Relaxed surfaces of AlFe4Si4Co (R3m)

Miller indices refer to the conventional cell with roughly a = 3.9 Å, c = 23.8 Å. A slab's termination, or an adsorbate's site, needn't be the most stable one. Unless it was free, the lattice is the bulk crystal's, which may come from another functional.

A (11-20) slab (6 Al, 6 Co, 24 Fe and 24 Si atoms), relaxed in r2SCAN:
60
Lattice="6.7287 0 0 2.2125 7.9267 0 0 0 23.8235" pbc="T T F"
Al 2.217 7.924 6.822
Fe 2.299 0.83 6.981
Si 4.513 1.552 7.044
Si 6.706 4.76 7.006
Si 4.463 6.363 7.027
Co 6.674 7.08 7.041
Fe 6.715 2.428 7.063
Si 2.195 3.174 7.055
Fe 4.462 3.961 7.077
Fe 2.22 5.507 7.088
Si 1.137 1.564 8.947
Si 7.809 6.359 8.946
Al 3.365 0.01 8.962
Fe 5.634 0.824 9.01
Fe 3.364 2.424 9.044
Si 5.598 3.178 9.005
Si 3.335 4.738 8.999
Fe 5.575 5.514 9.045
Co 3.321 7.079 9.021
Fe 7.829 3.977 9.052
Al 0.002 0.008 10.943
Fe 2.242 0.821 10.942
Si 4.49 1.575 10.932
Si 2.226 3.171 10.945
Si 6.705 4.729 10.947
Si 4.45 6.355 10.933
Co 6.701 7.08 10.941
Fe 6.72 2.413 10.96
Fe 4.465 3.98 10.955
Fe 2.215 5.52 10.962
Al 3.366 0.008 12.881
Fe 5.607 0.821 12.881
Si 1.126 1.575 12.891
Fe 3.355 2.413 12.863
Si 5.591 3.171 12.878
Fe 7.829 3.98 12.869
Si 3.341 4.729 12.876
Fe 5.579 5.52 12.861
Si 7.814 6.355 12.89
Co 3.337 7.08 12.882
Fe 2.27 0.825 14.814
Fe 6.729 2.424 14.78
Si 2.233 3.179 14.818
Fe 4.464 3.977 14.772
Si 6.699 4.738 14.825
Fe 2.211 5.514 14.778
Co 6.685 7.079 14.803
Al 6.729 0.01 14.861
Si 4.502 1.564 14.877
Si 4.445 6.359 14.877
Fe 7.826 3.961 16.746
Fe 5.585 5.507 16.736
Fe 5.663 0.83 16.843
Si 1.148 1.553 16.779
Fe 3.351 2.428 16.761
Si 5.56 3.174 16.768
Si 3.342 4.761 16.817
Si 7.827 6.363 16.797
Co 3.31 7.081 16.782
Al 5.581 7.924 17.001

A (1 0 -1 10) slab (6 Al, 6 Co, 24 Fe and 24 Si atoms, net moment 3 μB), relaxed in r2SCAN with the first 20 atoms held:
60
Lattice="3.8734 0 0 0 13.758 0 0 0 23.9188" pbc="T T F"
Co 1.937 4.154 10.947
Fe 1.937 1.34 11.027
Al 0 2.736 11.004
Si 0 5.49 11.002
Fe 1.937 6.894 10.969
Si 0 8.262 10.978
Fe 1.937 9.613 11.011
Si 0 10.994 10.999
Fe 1.937 12.342 11.034
Si 0 13.746 10.994
Si 1.937 2.738 12.932
Al 1.937 5.485 12.943
Co 0 6.904 12.885
Si 1.937 8.24 12.94
Fe 0 9.644 12.907
Si 1.937 11.012 12.916
Fe 0 12.363 12.949
Si 1.937 13.744 12.937
Fe 0 1.334 12.972
Fe 0 4.089 12.966
Al 0 11.056 6.88
Fe 1.937 1.402 7.039
Si 0 2.783 7.037
Fe 1.937 4.118 7.125
Si 0 5.497 7.098
Fe 1.937 6.867 7.139
Si 0 8.187 7.076
Fe 1.937 9.578 7.102
Co 1.937 12.446 7.063
Si 0 13.752 7.096
Si 1.937 2.725 9.017
Si 1.937 5.511 8.999
Si 1.937 8.234 9.05
Si 1.937 11.041 8.963
Al 1.937 13.746 9.027
Co 0 1.404 9.053
Fe 0 4.142 9.066
Fe 0 6.861 9.11
Fe 0 9.61 9.098
Fe 0 12.341 9.105
Fe 1.937 1.351 14.843
Co 1.937 9.667 14.822
Fe 1.937 12.367 14.824
Si 0 2.722 14.915
Fe 1.937 4.085 14.881
Si 0 5.479 14.897
Fe 1.937 6.844 14.89
Al 0 8.256 14.885
Si 0 13.748 14.868
Si 0 11.004 14.967
Fe 0 1.341 16.795
Si 1.937 2.709 16.845
Fe 0 4.101 16.824
Si 1.937 8.254 16.812
Co 0 12.467 16.753
Si 1.937 5.421 16.895
Fe 0 6.832 16.944
Fe 0 9.579 16.915
Si 1.937 13.751 16.873
Al 1.937 11.081 17.057

A (10-17) slab (10 Al, 10 Co, 40 Fe and 40 Si atoms, net moment 0.9 μB), relaxed in r2SCAN with the first 36 atoms held:
100
Lattice="7.764 0 0 -1.9473 11.1332 0 0 0 26.0905" pbc="T T F"
Fe -0.026 7.795 10.875
Fe 3.856 7.795 10.875
Si 1.915 9.114 11.143
Si 5.797 9.114 11.143
Fe -0.026 10.498 11.348
Fe 3.856 10.498 11.348
Si -0.017 0.683 11.619
Si 3.865 0.683 11.619
Fe 1.927 2.042 11.85
Fe 5.809 2.042 11.85
Si -0.013 3.362 12.118
Si 3.869 3.362 12.118
Fe 1.929 4.703 12.366
Fe 5.811 4.703 12.366
Si -0.015 6.082 12.574
Si 3.867 6.082 12.574
Co 1.927 7.383 12.86
Co 5.809 7.383 12.86
Al -0.015 8.782 13.049
Al 3.867 8.782 13.049
Fe 1.923 10.152 13.265
Fe 5.805 10.152 13.265
Si 1.93 0.338 13.534
Si 5.812 0.338 13.534
Fe -0.011 1.722 13.738
Fe 3.871 1.722 13.738
Si 1.933 3.04 14.009
Si 5.815 3.04 14.009
Fe -0.006 4.399 14.24
Fe 3.876 4.399 14.24
Si 1.936 5.72 14.508
Si 5.818 5.72 14.508
Fe -0.003 7.06 14.757
Fe 3.879 7.06 14.757
Si 1.935 8.439 14.964
Si 5.817 8.439 14.964
Fe 0.061 8.564 7.238
Si 5.751 9.835 7.333
Si 2.021 9.929 7.283
Fe 1.925 0.046 7.591
Fe 5.834 0.08 7.634
Si 0.021 1.41 7.741
Si 3.847 1.387 7.743
Al -0.035 4.042 8.002
Al 3.891 4.011 7.975
Co 5.814 2.586 8.112
Co 1.929 2.669 8.134
Fe 1.957 5.462 8.325
Fe 5.774 5.41 8.491
Si -0.059 6.69 8.718
Si 3.886 6.82 8.69
Fe 1.902 8.141 8.933
Fe 5.812 8.153 8.983
Si 3.871 9.433 9.116
Si -0.031 9.527 9.283
Fe 1.931 10.809 9.51
Fe 5.799 10.828 9.514
Si 1.928 1.033 9.712
Si 5.809 1.028 9.75
Fe -0.012 2.375 10.009
Fe 3.864 2.363 10.007
Si 1.925 3.728 10.132
Si 5.801 3.707 10.109
Co -0.024 5.016 10.478
Co 3.864 5.011 10.476
Al 1.921 6.402 10.617
Al 5.792 6.42 10.648
Co -0.012 9.743 15.222
Co 3.87 9.75 15.215
Al 3.871 0.012 15.445
Al 7.76 0.01 15.441
Fe 1.933 1.387 15.644
Fe 5.815 1.383 15.647
Si -0.005 2.661 15.976
Si 3.874 2.663 15.979
Fe 1.936 4.059 16.104
Fe 5.815 4.06 16.104
Si -0.004 5.395 16.373
Si 3.877 5.396 16.401
Fe 1.924 6.758 16.588
Fe 5.831 6.763 16.589
Si 3.867 8.038 16.843
Si -0.014 8.155 17.032
Fe 1.918 9.429 17.117
Fe 5.806 9.432 17.122
Si -0.015 10.777 17.406
Si 3.866 10.854 17.412
Co 0.007 0.952 17.56
Co 3.858 0.958 17.572
Fe -0.011 3.774 18.023
Fe 3.872 3.756 18.041
Al 1.925 2.307 18.08
Al 5.819 2.312 18.062
Si 1.938 5.021 18.384
Si 5.806 5.03 18.383
Fe -0.005 6.38 18.491
Fe 3.865 6.386 18.534
Si 1.856 7.739 18.796
Si 5.883 7.709 18.811
Fe 3.88 9.002 18.88

A (0001) slab (4 Al, 4 Co, 16 Fe and 16 Si atoms, net moment 0.7 μB), relaxed in r2SCAN with the first 18 atoms held:
40
Lattice="3.8734 0 0 0 6.7287 0 0 0 29.9934" pbc="T T F"
Fe 1.937 3.261 11.911
Fe 0 6.625 11.911
Si 0 2.139 12.659
Si 1.937 5.503 12.659
Fe 1.937 1.017 13.465
Fe 0 4.382 13.465
Si 1.937 3.258 14.216
Si 0 6.622 14.216
Fe 0 2.135 14.997
Fe 1.937 5.499 14.997
Si 1.937 1.007 15.833
Si 0 4.371 15.833
Co 1.937 3.247 16.558
Co 0 6.611 16.558
Al 0 2.121 17.422
Al 1.937 5.485 17.422
Fe 1.937 0.993 18.245
Fe 0 4.358 18.245
Fe 1.937 3.283 7.201
Si 0 2.101 7.904
Si 1.937 5.535 7.939
Co 1.937 1.022 8.668
Co 0 4.365 8.667
Al 0 6.619 9.341
Al 1.937 3.261 9.53
Fe 0 2.119 10.345
Fe 1.937 5.52 10.326
Si 1.937 1.008 11.033
Si 0 4.388 11.026
Si 1.937 3.227 19.049
Si 0 6.615 19.031
Fe 0 2.107 19.831
Fe 1.937 5.489 19.822
Si 0 4.355 20.524
Si 1.937 1.002 20.729
Fe 1.937 3.248 21.404
Fe 0 6.599 21.367
Si 0 2.008 22.186
Si 1.937 5.595 22.221
Fe 0 4.322 22.746
